Relaxed crystal structures

CsPbBr3 (Pm-3m), relaxed in r2SCAN:
{"group": "Pm-3m", "cell": {"a": 5.937}, "sites": [["Cs", "1a", 0, 0, 0], ["Pb", "1b", 0.5, 0.5, 0.5], ["Br", "3c", 0, 0.5, 0.5]]}
